Relaxed structures: amorphous SiO2/HfO2 with an oxide layer of 75% Bi and 25% Ge

Each slab has the added oxide between SiO2 below and HfO2 above. Learned potentials melted, quenched and relaxed it. DFT then relaxed only its middle, for up to 12 steps.

A slab (Bi6Ge2Hf24O109Si24), relaxed in r2SCAN:
165
Lattice="10.5 0 0 0 10.5 0 0 0 30" pbc="T T F"
O 9.89 1.242 5.425
O 2.17 0.05 5.466
O 4.675 0.869 5.491
O 7.197 1.579 5.668
O 4.207 8.718 5.827
O 5.341 3.475 5.946
Si 0.76 0.581 6.119
Si 3.661 10.243 6.096
Si 5.706 1.906 6.211
O 4.379 6.017 6.205
O 2.787 3.875 6.308
Si 8.631 1.666 6.418
Si 4.265 4.461 6.66
Si 4.683 7.5 6.818
O 0.191 9.733 6.825
O 1.183 1.843 7.044
O 8.65 3.185 7.008
O 0.354 4.46 6.976
O 6.298 7.531 7.08
Si 1.56 3.396 7.255
O 8.454 5.859 7.382
Si 9.352 4.511 7.611
O 8.646 0.603 7.661
O 3.704 10.429 7.721
O 5.608 1.663 7.828
Si 7.62 7.162 7.966
O 8.622 8.437 7.963
Si 9.533 9.768 7.968
O 3.813 7.754 8.174
O 4.452 4.374 8.284
Si 4.726 0.668 8.751
O 2.054 3.38 8.8
O 9.582 4.357 9.207
O 5.665 9.815 9.32
Si 3.244 4.342 9.375
O 6.863 7.258 9.425
O 10.22 9.681 9.41
O 2.651 5.84 9.568
Si 3.141 7.368 9.561
O 1.869 8.273 9.907
O 4.018 1.155 10.11
O 10.026 7.002 10.075
Si 5.877 8.391 10.105
Si 0.292 8.433 10.291
Si 9.776 5.412 10.521
O 4.415 7.686 10.533
O 3.895 3.882 10.731
O 8.377 5.212 11.272
O 0.554 5.147 11.536
O 1.858 0.669 11.565
Si 3.473 0.827 11.647
O 6.478 8.476 11.597
O 0.199 9.07 11.771
Si 3.999 3.726 12.327
O 4.076 9.981 12.305
Si 0.651 10.497 12.416
O 9.97 1.11 12.496
O 3.882 2.114 12.575
O 7.737 10.355 12.726
O 5.38 4.331 12.878
Si 1.397 5.465 12.927
Si 7.295 8.825 12.925
O 7.699 2.435 13.012
O 2.727 4.529 12.961
Bi 7.48 4.556 13.054
O 1.888 6.987 13.217
Bi 4.11 8.083 13.19
Si 8.57 1.117 13.256
O 8.405 7.763 13.391
O 1.012 10.123 13.915
O 0.404 5.002 14.117
O 6.278 8.656 14.239
O 8.629 0.954 14.902
O 3.212 8.714 14.956
Hf 1.127 8.527 15.07
O 6.858 5.768 15.376
Hf 7.777 7.627 15.382
Bi 6.604 1.972 15.625
O 8.084 3.457 15.906
Ge 0.384 5.304 15.864
O 9.487 8.764 15.865
O 9.178 5.913 16.028
O 1.25 6.768 16.206
Si 7.846 4.966 16.402
O 3.966 1.432 16.551
O 1.54 9.605 16.693
Bi 9.344 0.179 16.822
O 0.552 3.948 16.88
Bi 3.64 9.818 16.879
O 6.865 7.857 17.122
O 7.179 0.64 17.214
O 5.644 3.413 17.178
Si 4.218 2.682 17.565
O 3.025 3.692 17.82
O 7.65 5.183 17.993
Hf 1.179 3.69 18.787
Bi 1.307 7.643 18.869
O 4.806 2.048 19.02
O 10.147 2.39 18.956
Hf 6.638 7.606 19.006
O 5.362 9.24 19.049
O 7.95 9.372 18.997
O 0.349 5.602 19.094
O 5.404 5.86 19.15
O 2.724 9.661 19.091
Hf 6.497 4.022 19.194
O 0.178 9.664 19.163
O 7.46 2.291 19.288
Hf 6.692 0.451 19.375
O 2.099 1.846 19.351
Ge 1.487 0.294 19.921
O 8.228 7.283 20.274
O 2.943 7.351 20.289
O 2.814 4.144 20.43
O 8.083 4.322 20.51
Hf 9.11 2.399 20.586
Hf 9.538 5.721 20.63
Hf 4.096 9.232 20.644
Hf 9.243 9.264 20.58
Hf 3.702 2.28 20.714
Hf 4.096 5.731 20.665
O 8.136 0.491 20.857
O 5.373 0.471 21.031
O 5.336 3.927 21.008
O 0.17 7.6 20.991
O 0.151 0.58 21.111
O 0.086 3.931 21.1
O 5.382 7.565 21.109
O 2.815 0.389 21.209
O 9.504 2.248 22.728
O 4.253 2.255 22.732
O 4.246 5.764 22.736
O 9.498 5.758 22.729
O 4.244 9.261 22.733
O 9.495 9.259 22.726
O 1.532 2.256 22.92
O 6.781 2.256 22.92
O 1.524 5.758 22.927
O 6.773 5.759 22.93
O 1.522 9.259 22.927
O 6.772 9.257 22.928
Hf 0.41 0.508 23.212
Hf 5.66 0.508 23.215
Hf 0.416 4.004 23.211
Hf 5.664 4.005 23.216
Hf 0.409 7.509 23.213
Hf 5.658 7.51 23.221
Hf 2.997 2.256 24.314
Hf 8.249 2.253 24.311
Hf 2.995 5.758 24.318
Hf 8.248 5.756 24.313
Hf 2.993 9.259 24.317
Hf 8.245 9.257 24.313
O 1.846 0.511 24.742
O 4.288 0.509 24.689
O 7.098 0.509 24.741
O 9.538 0.503 24.686
O 1.852 4.005 24.74
O 4.292 4.007 24.685
O 7.104 4.004 24.741
O 9.543 4.003 24.679
O 1.846 7.509 24.74
O 4.287 7.513 24.693
O 7.099 7.507 24.743
O 9.539 7.508 24.683

A slab (Bi6Ge2Hf24O109Si24), relaxed in r2SCAN:
165
Lattice="10.5 0 0 0 10.5 0 0 0 30" pbc="T T F"
O 2.688 8.373 5.456
O 5.634 8.903 5.496
O 8.114 7.74 5.553
O 8.917 5.226 5.788
O 0.233 7.231 5.778
O 9.83 2.774 6.001
O 2.514 5.866 6.126
O 7.098 3.295 6.205
Si 9.237 6.753 6.216
Si 4.132 8.754 6.158
O 1.936 1.716 6.277
Si 1.753 7.309 6.304
Si 7.04 8.724 6.3
O 4.945 4.82 6.447
O 4.581 2.198 6.466
Si 8.638 3.799 6.502
O 7.721 10.191 6.519
Si 0.407 1.832 6.828
O 3.812 10.216 6.766
O 10.269 0.332 6.872
Si 5.612 3.394 6.87
Si 3.354 1.25 6.978
Si 3.883 5.871 7.021
O 4.424 7.41 7.046
Si 8.854 0.055 7.632
O 9.16 6.843 7.839
O 6.888 8.104 7.822
O 1.863 7.658 7.923
O 8.757 3.938 8.129
O 0.353 2.418 8.366
O 3.043 1.366 8.546
O 8.46 1.379 8.482
O 5.71 3.415 8.474
O 3.432 5.638 8.576
Si 8.254 7.881 8.694
O 9.001 9.326 8.676
Si 9.342 2.672 8.96
Si 2.546 6.866 9.201
Si 5.428 3.202 10.033
Si 2.818 1.926 10.059
O 7.996 7.234 10.121
O 3.444 7.884 10.122
O 1.504 6.148 10.2
O 3.841 3.152 10.287
O 6.09 1.794 10.547
O 9.349 2.93 10.526
O 1.412 2.471 10.582
O 6.006 4.39 10.961
O 3.14 0.717 11.066
O 5.701 8.705 11.346
Si 0.168 2.924 11.49
Si 4.195 8.135 11.543
Si 8.524 6.843 11.596
Si 0.874 5.967 11.674
O 10.115 6.966 11.713
O 0.477 4.441 11.973
O 8.162 5.316 11.979
Si 6.388 1.425 12.105
O 7.289 0.086 12.281
Si 6.885 4.377 12.328
O 4.272 6.763 12.415
O 3.457 9.233 12.511
Si 3.517 0.37 12.594
O 7.941 7.981 12.576
Si 6.741 9.067 12.559
O 10.388 1.957 12.717
O 7.078 2.778 12.734
O 4.976 1.077 12.869
O 1.795 6.451 12.907
O 6.261 5.085 13.629
Si 3.259 6.364 13.632
O 2.55 0.774 13.824
O 6.054 8.914 14.004
O 3.489 4.905 14.296
Bi 0.934 2.108 14.553
O 3.247 7.466 14.83
Bi 1.414 8.754 14.765
O 0.095 0.291 15.161
Bi 5.291 4.277 15.255
Hf 6.41 7.83 15.618
O 0.658 7.028 15.845
O 8.367 7.856 15.856
O 8.394 5.027 16.161
O 5.6 6.08 16.192
Bi 9.058 0.364 16.642
O 9.705 2.443 16.573
O 1.999 9.33 16.697
Bi 3.393 0.552 16.884
O 1.941 2.205 16.854
O 7.037 2.387 16.93
Hf 9.492 6.619 16.887
Ge 8.375 3.509 16.962
Bi 2.415 6.107 17.001
O 5.995 9.089 16.986
O 0.587 4.852 17.297
Ge 1.286 3.352 18.049
O 10.193 0.03 18.431
O 10.364 7.645 18.39
O 4.981 0.847 18.462
O 2.808 4.095 18.543
O 7.894 7.13 18.612
O 5.493 3.876 18.75
O 8.167 4.051 18.674
O 2.537 7.424 18.669
O 2.549 0.209 18.765
O 7.568 0.219 18.798
O 5.31 7.155 18.825
Hf 6.466 8.884 18.934
Hf 6.493 2.07 19.029
Hf 1.304 9.086 18.96
Hf 6.496 5.564 19.222
O 0.207 2.848 19.322
Hf 9.062 0.128 20.192
Hf 9.335 7.288 20.218
Hf 3.903 0.499 20.284
Hf 3.906 3.869 20.289
Hf 9.41 3.975 20.337
O 10.398 5.635 20.272
Hf 3.836 7.249 20.295
O 5.072 9.232 20.259
O 10.418 9.072 20.508
O 5.267 2.095 20.615
O 8.143 2.056 20.575
O 7.866 8.983 20.627
O 5.182 5.538 20.684
O 7.883 5.57 20.739
O 2.573 9.027 20.698
O 2.715 2.149 20.756
O 2.722 5.582 20.786
O 3.814 0.322 22.385
O 9.063 0.324 22.384
O 3.809 3.832 22.383
O 9.06 3.824 22.385
O 3.815 7.324 22.383
O 9.064 7.327 22.382
O 1.288 0.326 22.58
O 6.538 0.324 22.576
O 1.284 3.825 22.58
O 6.534 3.825 22.579
O 1.29 7.327 22.574
O 6.539 7.326 22.582
Hf 2.4 2.076 22.869
Hf 7.652 2.075 22.869
Hf 2.403 5.576 22.867
Hf 7.651 5.575 22.868
Hf 2.407 9.076 22.869
Hf 7.656 9.075 22.87
Hf 5.071 0.323 23.967
Hf 10.319 0.323 23.968
Hf 5.064 3.825 23.966
Hf 10.315 3.824 23.969
Hf 5.069 7.325 23.968
Hf 10.321 7.325 23.964
O 3.774 2.081 24.337
O 9.023 2.076 24.341
O 3.771 5.578 24.343
O 9.024 5.578 24.339
O 3.78 9.075 24.343
O 9.03 9.077 24.342
O 0.964 2.074 24.396
O 6.214 2.074 24.392
O 0.965 5.576 24.39
O 6.213 5.574 24.393
O 0.971 9.074 24.391
O 6.221 9.077 24.394

A slab (Bi6Ge2Hf24O109Si24), relaxed in r2SCAN:
165
Lattice="10.5 0 0 0 10.5 0 0 0 30" pbc="T T F"
O 8.064 9.692 5.396
O 6.904 7.275 5.637
O 8.141 2.042 5.837
O 1.685 6.778 5.907
O 9.667 7.594 5.911
O 1.143 9.414 5.9
O 4.306 6.373 6.033
Si 8.178 8.204 6.101
O 1.596 1.596 6.214
O 2.412 4.269 6.274
Si 8.206 0.493 6.39
Si 0.683 7.931 6.434
O 10.346 3.455 6.589
Si 2.838 5.842 6.56
Si 5.647 7.048 6.689
Si 0.858 0.258 6.782
Si 1.409 3.101 6.847
O 9.749 0.4 6.904
Si 8.802 3.103 6.913
O 8.108 4.556 7.088
O 5.395 8.51 7.418
O 6.993 0.261 7.485
O 7.948 8.412 7.721
O 6.148 6.028 7.837
O 0.767 7.976 8.065
O 2.857 6.079 8.154
Si 6.639 9.309 8.154
O 8.52 2.298 8.31
O 1.36 10.481 8.305
O 1.627 2.932 8.434
Si 7.375 5.182 8.405
O 8.385 6.113 9.243
Si 0.899 9.18 9.155
O 6.852 3.969 9.339
Si 7.346 2.377 9.447
O 9.817 9.863 9.438
O 5.875 1.7 9.539
O 6.351 9.162 9.726
Si 3.301 6.326 9.766
O 3.937 7.817 9.901
Si 1.708 2.49 9.972
O 3.248 2.121 10.244
O 4.1 10.301 10.162
O 0.516 1.478 10.373
Si 9.655 0.614 10.488
Si 4.609 1.303 10.506
O 4.473 5.434 10.521
Si 4.915 8.961 10.507
O 8.284 1.565 10.566
O 1.911 6.187 10.619
O 1.226 8.811 10.676
Si 8.646 6.314 10.829
O 1.432 3.715 10.936
O 9.86 5.297 11.195
O 9.229 7.769 11.197
Si 0.963 5.137 11.439
O 7.24 6.035 11.596
Si 10.384 8.788 11.686
Ge 5.558 5.542 11.946
O 9.712 10.271 11.88
O 5.096 1.34 12.025
O 5.303 8.847 12.069
O 5.614 3.99 12.682
O 1.122 5.122 13.035
O 0.514 8.363 13.1
Bi 6.909 2.312 13.213
O 5.039 6.63 13.245
Si 5.154 8.229 13.598
Bi 3.579 0.848 13.819
O 9.462 2.47 14.113
O 1.602 2.619 14.119
O 0.619 0.237 14.206
O 3.384 4.609 14.169
Si 1.829 4.284 14.251
O 3.897 9.032 14.288
Si 0.121 9.189 14.456
O 5.281 1.902 14.578
O 6.415 8.513 14.599
O 9.016 9.062 14.589
Si 0.275 1.763 14.708
O 7.095 3.708 14.823
Bi 9.138 4.627 14.853
Hf 4.971 3.966 15.184
O 1.008 4.723 15.567
Ge 7.87 8.162 15.57
O 0.939 8.59 15.687
O 8.049 6.454 15.821
O 3.408 0.618 15.938
O 0.219 1.66 16.313
Hf 2.695 9.236 16.325
O 3.488 3.312 16.488
O 5.524 5.243 16.473
O 8.937 4.139 16.874
O 3.694 7.815 17.099
Bi 6.463 0.358 17.205
O 8.056 8.83 17.17
Bi 2.431 4.98 17.473
Hf 7.228 5.402 17.567
Hf 3.192 1.709 17.842
Bi 9.709 2.398 18.003
O 2.397 10.239 18.007
O 5.134 1.8 18.072
O 1.266 3.175 18.305
O 0.517 7.083 18.508
O 6.952 3.759 18.611
O 5.909 6.688 18.643
O 5.454 9.648 18.584
O 10.392 10.12 18.726
Hf 9.499 8.367 18.827
O 7.677 0.686 18.852
O 8.404 6.328 19.014
Hf 4.272 7.892 19.011
O 3.578 3.57 19.271
O 3.162 6.212 19.348
Hf 5.518 3.229 19.825
O 2.78 1.307 19.858
Hf 1.441 10.232 20.009
O 2.729 8.608 20.142
Hf 1.485 6.835 20.234
O 8.009 8.631 20.197
Hf 6.633 10.168 20.247
Hf 6.968 6.776 20.339
Hf 1.785 3.078 20.367
O 0.438 1.585 20.704
O 0.808 4.91 20.665
O 5.546 8.343 20.747
O 0.214 8.456 20.721
O 5.7 1.445 20.77
O 5.781 5.019 20.78
O 1.615 3.222 22.397
O 6.871 3.218 22.406
O 1.619 6.717 22.397
O 6.87 6.712 22.402
O 1.615 10.215 22.397
O 6.864 10.221 22.404
O 4.34 3.218 22.591
O 9.591 3.222 22.602
O 4.343 6.718 22.599
O 9.592 6.721 22.594
O 4.339 10.22 22.599
O 9.585 10.218 22.589
Hf 0.201 1.468 22.877
Hf 5.455 1.47 22.889
Hf 0.206 4.972 22.883
Hf 5.457 4.967 22.885
Hf 0.205 8.471 22.879
Hf 5.453 8.469 22.885
Hf 2.867 3.217 23.981
Hf 8.119 3.219 23.992
Hf 2.867 6.717 23.985
Hf 8.12 6.718 23.987
Hf 2.864 10.217 23.984
Hf 8.119 10.217 23.986
O 1.568 1.468 24.35
O 4.01 1.472 24.41
O 6.821 1.472 24.365
O 9.263 1.464 24.405
O 1.57 4.973 24.36
O 4.012 4.963 24.404
O 6.822 4.968 24.363
O 9.265 4.973 24.41
O 1.572 8.47 24.354
O 4.013 8.467 24.41
O 6.824 8.467 24.356
O 9.266 8.47 24.407

A slab (Bi6Ge2Hf24O109Si24), relaxed in r2SCAN:
165
Lattice="10.5 0 0 0 10.5 0 0 0 30" pbc="T T F"
O 3.106 8.949 5.421
O 0.48 10.253 5.45
O 5.95 8.423 5.572
O 4.925 0.256 5.901
O 8.492 9.428 6.008
Si 4.584 9.181 6.098
Si 1.683 9.349 6.144
O 8.967 1.576 6.15
O 7.892 6.78 6.247
Si 9.61 0.079 6.328
Si 7.364 8.308 6.416
O 0.907 7.991 6.537
O 6.48 2.259 6.664
O 8.209 4.13 6.84
O 10.202 5.732 6.959
Si 5.309 1.259 7.105
Si 8.014 2.541 7.072
Si 8.597 5.654 7.191
O 3.987 2.076 7.474
O 2.145 10.183 7.456
Si 0.682 6.831 7.615
O 4.511 8.769 7.693
O 10.131 0.107 7.886
O 2.105 6.207 7.987
O 7.072 8.589 7.999
Si 1.116 0.447 8.449
O 5.833 0.377 8.368
O 1.533 2.036 8.434
O 8.243 2.182 8.644
Si 5.747 9.278 8.638
Si 3.064 2.583 8.672
O 3.358 4.165 8.74
O 8.265 6.064 8.741
O 0.012 7.313 9.02
Si 2.675 5.5 9.307
Si 9.268 6.677 9.838
O 1.214 10.441 9.933
O 4.009 6.277 9.999
O 3.502 1.907 10.077
O 5.293 9.014 10.138
Si 8.251 1.777 10.214
O 9.023 0.381 10.508
O 1.619 5.296 10.52
O 8.809 7.888 10.774
O 9.107 2.942 10.912
O 9.444 5.5 10.895
O 6.808 1.573 10.974
O 6.563 6.878 11.085
Si 4.999 6.381 11.313
O 2.834 9.185 11.389
Si 4.431 9.089 11.516
Si 1.574 10.177 11.457
Si 3.214 2.142 11.642
Si 9.303 4.226 11.842
Si 7.67 7.766 11.925
Si 9.186 10.259 12.004
O 2.587 3.514 12.092
Si 1.67 4.837 12.115
O 0.207 9.642 12.149
O 2.172 1.01 12.192
Si 5.954 1.178 12.297
O 4.668 2.176 12.332
O 4.893 5.121 12.284
O 4.567 7.67 12.264
O 5.169 10.253 12.321
O 7.847 9.359 12.364
O 0.224 4.242 12.615
O 8.072 4.298 12.874
O 9.131 0.965 13.081
O 2.248 5.883 13.158
O 7.828 7.031 13.352
O 6.652 1.375 13.733
Bi 4.175 5.742 14.208
Si 7.596 4.2 14.416
Ge 8.272 1.19 14.61
O 6.015 4.207 14.666
Bi 4.307 2.349 14.97
O 8.381 2.906 15.075
Ge 7.936 7.106 15.108
Bi 0.684 2.627 15.445
O 3.239 4.158 15.435
O 8.319 5.372 15.373
O 9.996 0.827 15.476
O 6.356 7.228 15.814
O 9.093 8.176 15.754
O 4.548 10.493 15.844
O 7.63 0.285 15.994
O 2.371 1.424 15.952
O 1.199 8.729 16.209
O 3.674 7.98 16.692
Hf 9.962 9.736 16.739
Hf 2.754 10.017 16.775
O 5.297 2.455 16.876
Bi 1.927 6.809 17.026
Hf 5.963 0.464 17.072
O 10.445 3.043 17.317
Hf 5.406 7.322 17.565
Bi 7.675 4.215 17.705
O 6.022 9.193 18.027
O 1.048 10.495 17.983
O 4.276 5.595 18.051
Bi 3.768 3.558 18.228
O 8.926 9.66 18.391
O 6.765 5.996 18.546
O 3.614 10.355 18.51
O 9.277 5.184 18.59
O 1.59 4.907 18.815
O 1.992 7.62 18.924
O 5.84 1.077 19.079
Hf 0.155 3.572 19.191
O 8.285 2.761 19.462
O 5.42 3.617 19.649
O 1.548 2.233 19.703
O 4.895 7.662 19.686
Hf 1.843 0.321 19.843
Hf 5.238 9.641 19.929
Hf 5.344 5.771 20.249
Hf 8.694 6.193 20.311
Hf 1.608 6.294 20.328
O 10.206 7.545 20.314
Hf 8.942 9.246 20.269
Hf 6.704 2.156 20.424
O 7.565 7.797 20.369
O 3.459 5.353 20.82
O 0.162 10.231 20.803
O 7.096 10.418 20.827
O 0.014 4.972 20.851
O 7.123 4.974 20.941
O 3.558 10.185 20.895
O 1.832 1.139 22.491
O 5.333 1.138 22.495
O 8.834 1.139 22.495
O 1.835 6.391 22.5
O 5.334 6.386 22.498
O 8.837 6.391 22.497
O 1.837 3.863 22.69
O 5.336 3.86 22.692
O 8.837 3.863 22.695
O 1.837 9.111 22.693
O 5.337 9.11 22.689
O 8.835 9.111 22.691
Hf 0.086 4.978 22.982
Hf 3.587 4.977 22.98
Hf 7.087 4.975 22.98
Hf 0.085 10.226 22.976
Hf 3.587 10.224 22.975
Hf 7.087 10.226 22.978
Hf 1.836 2.388 24.077
Hf 5.335 2.388 24.081
Hf 8.836 2.388 24.081
Hf 1.835 7.64 24.085
Hf 5.336 7.639 24.081
Hf 8.835 7.639 24.082
O 0.085 1.093 24.448
O 3.586 1.092 24.446
O 7.087 1.092 24.452
O 0.089 3.533 24.505
O 3.586 3.534 24.505
O 7.085 3.533 24.507
O 0.085 6.345 24.456
O 3.587 6.343 24.453
O 7.086 6.343 24.451
O 0.085 8.787 24.505
O 3.587 8.785 24.506
O 7.084 8.784 24.506

A slab (Bi6Ge2Hf24O109Si24), relaxed in r2SCAN:
165
Lattice="10.5 0 0 0 10.5 0 0 0 30" pbc="T T F"
O 5.563 3.87 5.436
O 8.309 4.967 5.451
O 2.836 3.386 5.671
O 0.028 6.51 5.71
O 0.514 9.245 5.826
O 0.252 3.848 5.934
O 1.137 1.319 6.128
Si 7.028 4.199 6.138
Si 9.777 5.136 6.172
O 6.629 0.207 6.331
O 9.182 0.542 6.35
O 7.637 2.713 6.346
Si 4.324 3.213 6.313
O 4.456 1.588 6.441
Si 1.472 2.885 6.407
Si 0.607 7.782 6.54
O 4.326 9.26 6.49
Si 0.201 0.11 6.661
Si 7.81 1.194 6.846
Si 5.103 0.162 6.883
O 2.194 7.564 6.858
O 6.644 5.121 7.433
Si 3.623 8.075 7.429
O 4.559 6.758 7.642
O 4.365 4.037 7.735
O 9.522 5.233 7.76
O 10.154 7.907 7.863
O 1.792 2.909 7.999
Si 5.218 5.362 8.201
O 0.399 10.289 8.283
O 7.838 1.337 8.448
O 5.194 0.178 8.49
O 3.38 8.829 8.854
Si 10.381 8.952 9.096
Si 9.377 4.897 9.321
Si 1.639 3.514 9.523
O 8.362 3.662 9.57
Si 4.347 9.871 9.617
Si 8.201 2.072 9.834
O 0.362 4.466 9.751
O 5.331 5.36 9.795
O 2.886 4.45 9.925
O 1.115 8.696 10.123
O 9.093 8.785 10.078
O 8.889 6.161 10.192
O 5.514 9.19 10.465
O 9.532 1.487 10.554
O 1.494 2.33 10.605
O 3.216 10.48 10.624
O 6.936 1.788 10.791
Si 4.064 5.104 10.785
Si 8.772 7.511 11.075
Si 1.934 9.598 11.183
O 3.675 6.548 11.367
Si 0.331 1.668 11.537
O 7.254 7.685 11.615
O 0.935 0.169 11.889
Si 6.198 8.872 11.877
O 4.533 4.114 11.956
Si 6.765 1.329 12.327
O 9.672 7.441 12.415
O 2.49 8.619 12.354
O 6.911 10.199 12.482
O 5.191 1.626 12.7
Si 3.632 7.5 12.68
O 10.495 2.362 12.931
O 5.056 8.304 12.872
Si 4.38 2.997 13.116
O 7.717 2.138 13.323
O 2.883 2.556 13.465
O 9.761 5.068 13.606
Si 9.749 6.663 13.876
O 3.454 6.638 13.99
Bi 2.837 0.534 14.11
Bi 6.482 5.406 14.086
O 5.191 3.624 14.381
Hf 9.544 3.27 14.494
O 0.538 7.218 14.663
O 8.422 6.982 14.806
O 7.717 4 15.169
O 1.207 0.702 15.37
Bi 6.655 2.111 15.47
Bi 2.08 5.986 15.503
O 4.098 1.104 15.667
O 8.981 1.619 15.725
Bi 9.908 10.261 15.655
O 5.99 6.227 15.863
O 10.361 3.997 16.23
Hf 7.593 6.97 16.732
O 2.517 7.462 16.821
O 5.712 3.137 17.104
O 2.774 3.878 17.239
Hf 3.779 2.15 17.316
O 7.289 8.796 17.334
O 0.056 9.917 17.673
Bi 2.708 9.238 17.856
O 9.133 6.227 17.956
Hf 10 4.414 18.087
O 2.206 1.381 18.329
O 5.02 0.641 18.395
O 6.739 6.201 18.448
O 8.122 3.652 18.573
O 1.268 5.487 18.683
O 4.351 5.508 18.746
Hf 6.122 4.206 18.767
O 8.207 0.329 18.875
Ge 2.848 4.539 18.897
Hf 6.308 9.613 18.907
O 4.53 8.512 18.953
O 4.344 3.123 19.163
Ge 9.706 9.827 19.183
O 10.191 2.821 19.506
O 1.616 8.611 19.505
O 9.511 8.244 19.869
Hf 8.359 2.042 20.021
Hf 8.126 6.697 20.005
Hf 1.414 1.788 20.091
Hf 4.888 6.903 20.123
O 2.214 3.56 20.233
Hf 1.069 6.886 20.195
O 6.684 8.129 20.235
Hf 4.821 1.534 20.26
O 6.534 2.818 20.266
O 10.156 0.446 20.518
O 9.861 5.722 20.63
O 6.365 0.275 20.661
O 3.039 0.621 20.709
O 6.434 5.54 20.698
O 2.943 6.197 20.659
O 1.21 1.658 22.293
O 4.715 1.655 22.292
O 8.213 1.659 22.293
O 1.219 6.908 22.306
O 4.718 6.907 22.306
O 8.221 6.913 22.312
O 1.214 4.381 22.498
O 4.717 4.38 22.495
O 8.216 4.385 22.501
O 1.219 9.628 22.49
O 4.717 9.626 22.491
O 8.218 9.631 22.499
Hf 2.967 0.245 22.773
Hf 6.466 0.244 22.777
Hf 9.968 0.247 22.775
Hf 2.966 5.496 22.786
Hf 6.466 5.499 22.792
Hf 9.967 5.499 22.794
Hf 1.213 2.906 23.881
Hf 4.715 2.906 23.88
Hf 8.214 2.906 23.882
Hf 1.22 8.162 23.888
Hf 4.717 8.16 23.889
Hf 8.22 8.163 23.895
O 2.965 1.613 24.244
O 6.463 1.612 24.249
O 9.962 1.612 24.25
O 2.964 4.054 24.31
O 6.463 4.054 24.314
O 9.964 4.053 24.315
O 2.97 6.865 24.261
O 6.468 6.865 24.267
O 9.975 6.866 24.27
O 2.968 9.31 24.309
O 6.466 9.308 24.31
O 9.972 9.309 24.308
